Relaxed surfaces of Re3TiN6 (P63/mcm)

Miller indices refer to the conventional cell with roughly a = 4.9 Å, c = 10.1 Å. A slab's termination, or an adsorbate's site, needn't be the most stable one. Unless it was free, the lattice is the bulk crystal's, which may come from another functional.

A (0001) slab with N10Re6 beyond the crystal's formula (N58Re30Ti8, net moment 1.7 μB), relaxed in r2SCAN:
96
Lattice="4.8918 0 0 0 8.4729 0 0 0 37.8508" pbc="T T F"
N 1.624 0.038 7.439
N 1.655 2.776 7.438
N 4.073 4.18 7.415
N 1.624 5.628 7.391
N 4.074 7.102 7.414
Re 0.868 1.423 8.627
Re 3.264 2.808 8.596
Re 0.801 4.223 8.615
Re 3.263 5.648 8.585
Re 0.818 7.038 8.609
Re 3.23 8.447 8.587
N 4.091 1.379 9.815
N 1.655 2.854 9.906
N 4.054 4.231 9.88
N 1.654 5.613 9.862
N 4.096 7.071 9.879
N 1.605 8.45 9.906
Ti 4.875 0.008 11.03
Ti 2.459 4.23 11.073
N 3.307 0.006 12.529
N 0.787 1.375 12.527
N 3.239 2.871 12.527
N 0.864 4.244 12.525
N 3.238 5.615 12.528
N 0.787 7.11 12.532
Re 1.651 0.007 13.768
Re 4.063 1.438 13.768
Re 1.616 2.809 13.767
Re 4.101 4.244 13.769
Re 1.617 5.678 13.768
Re 4.063 7.048 13.771
N 3.301 0.008 15.015
N 0.792 1.383 15.014
N 3.238 2.867 15.014
N 0.857 4.243 15.014
N 3.239 5.618 15.015
N 0.793 7.104 15.017
Ti 4.889 0.006 16.371
Ti 2.445 4.243 16.369
N 1.583 0.007 17.675
N 4.097 1.38 17.675
N 1.651 2.871 17.675
N 4.029 4.244 17.675
N 1.651 5.616 17.675
N 4.097 7.107 17.675
Re 3.219 0.007 18.925
Re 0.833 1.454 18.925
Re 3.279 2.797 18.925
Re 0.774 4.243 18.925
Re 3.279 5.69 18.925
Re 0.833 7.033 18.925
N 1.583 0.007 20.175
N 4.097 1.38 20.175
N 1.651 2.871 20.176
N 4.029 4.244 20.175
N 1.651 5.616 20.176
N 4.097 7.107 20.176
Ti 4.889 0.007 21.48
Ti 2.445 4.243 21.482
N 3.3 0.008 22.835
N 0.791 1.383 22.837
N 3.238 2.868 22.837
N 0.856 4.243 22.837
N 3.238 5.619 22.836
N 0.792 7.105 22.834
Re 1.65 0.007 24.083
Re 4.062 1.438 24.082
Re 1.616 2.809 24.084
Re 4.1 4.244 24.082
Re 1.616 5.678 24.083
Re 4.062 7.048 24.08
N 3.306 0.006 25.322
N 0.786 1.376 25.324
N 3.238 2.871 25.324
N 0.863 4.245 25.325
N 3.237 5.615 25.323
N 0.786 7.11 25.319
Ti 4.874 0.009 26.821
Ti 2.458 4.231 26.778
N 1.653 2.854 27.944
N 1.604 8.45 27.944
N 4.089 1.379 28.036
N 4.052 4.232 27.971
N 1.652 5.613 27.989
N 4.095 7.071 27.972
Re 0.867 1.423 29.224
Re 0.8 4.224 29.236
Re 0.817 7.039 29.242
Re 3.263 2.809 29.255
Re 3.262 5.648 29.266
Re 3.229 8.447 29.263
N 1.623 0.039 30.412
N 1.654 2.777 30.413
N 4.072 4.181 30.436
N 4.073 7.103 30.437
N 1.623 5.629 30.459

A (0001) slab with N4Re3 beyond the crystal's formula (N28Re15Ti4, net moment 0.8 μB), relaxed in r2SCAN:
47
Lattice="4.8918 0 0 -2.4459 4.2364 0 0 0 37.8694" pbc="T T F"
N 1.114 0.881 7.448
N 1.126 3.712 7.448
Re -0.511 0.885 8.621
Re 1.882 2.286 8.618
Re -0.475 3.75 8.618
N -1.345 2.33 9.81
N 1.094 0.871 9.925
N 1.145 3.725 9.925
Ti -2.132 3.693 11.057
N -0.474 0.82 12.544
N 1.974 2.316 12.539
N -0.547 3.685 12.539
Re 1.146 0.883 13.781
Re -1.3 2.252 13.781
Re 1.109 3.685 13.781
N -0.476 0.824 15.029
N 1.97 2.31 15.028
N -0.539 3.685 15.028
Ti -2.127 3.685 16.374
N 1.111 0.821 17.685
N -1.335 2.312 17.686
N 1.179 3.685 17.685
Re -0.516 0.894 18.935
Re 1.929 2.239 18.935
Re -0.458 3.685 18.935
N 1.111 0.821 20.184
N -1.335 2.312 20.184
N 1.179 3.685 20.184
Ti -2.127 3.685 21.496
N -0.476 0.824 22.841
N 1.97 2.31 22.842
N -0.539 3.685 22.842
Re 1.146 0.883 24.088
Re -1.3 2.252 24.088
Re 1.109 3.685 24.088
N -0.474 0.82 25.325
N 1.974 2.316 25.33
N -0.547 3.685 25.33
Ti -2.132 3.693 26.812
N 1.094 0.871 27.945
N 1.145 3.725 27.945
N -1.345 2.33 28.06
Re -0.511 0.885 29.249
Re 1.882 2.286 29.252
Re -0.475 3.75 29.252
N 1.114 0.881 30.422
N 1.126 3.712 30.422

A (0001) slab with N6Re3 beyond the crystal's formula (N30Re15Ti4, net moment 0.8 μB), relaxed in r2SCAN:
49
Lattice="4.8918 0 0 -2.4459 4.2364 0 0 0 37.8694" pbc="T T F"
N 3.27 0 7.416
N 0.811 1.405 7.416
N -1.635 2.832 7.416
Re 1.651 0 8.608
Re -0.825 1.429 8.608
Re 1.621 2.807 8.608
N 3.292 0 9.886
N 0.8 1.385 9.886
N -1.646 2.851 9.886
Ti 0 0 11.052
N 1.582 0 12.542
N -0.791 1.37 12.542
N 1.655 2.866 12.542
Re 3.237 0 13.782
Re 0.827 1.433 13.782
Re -1.619 2.803 13.782
N 1.589 0 15.028
N -0.794 1.376 15.028
N 1.652 2.861 15.028
Ti 0 0 16.373
N 3.306 0 17.686
N 0.793 1.373 17.686
N -1.653 2.863 17.686
Re 1.669 0 18.935
Re -0.834 1.445 18.935
Re 1.612 2.791 18.935
N 3.306 0 20.183
N 0.793 1.373 20.183
N -1.653 2.863 20.183
Ti 0 0 21.497
N 1.589 0 22.841
N -0.794 1.376 22.841
N 1.652 2.861 22.841
Re 3.237 0 24.088
Re 0.827 1.433 24.088
Re -1.619 2.803 24.088
N 1.582 0 25.328
N -0.791 1.37 25.328
N 1.655 2.866 25.328
Ti 0 0 26.817
N 3.292 0 27.983
N 0.8 1.385 27.983
N -1.646 2.851 27.983
Re 1.651 0 29.261
Re -0.825 1.429 29.261
Re 1.621 2.807 29.261
N 3.27 0 30.454
N 0.811 1.405 30.454
N -1.635 2.832 30.454
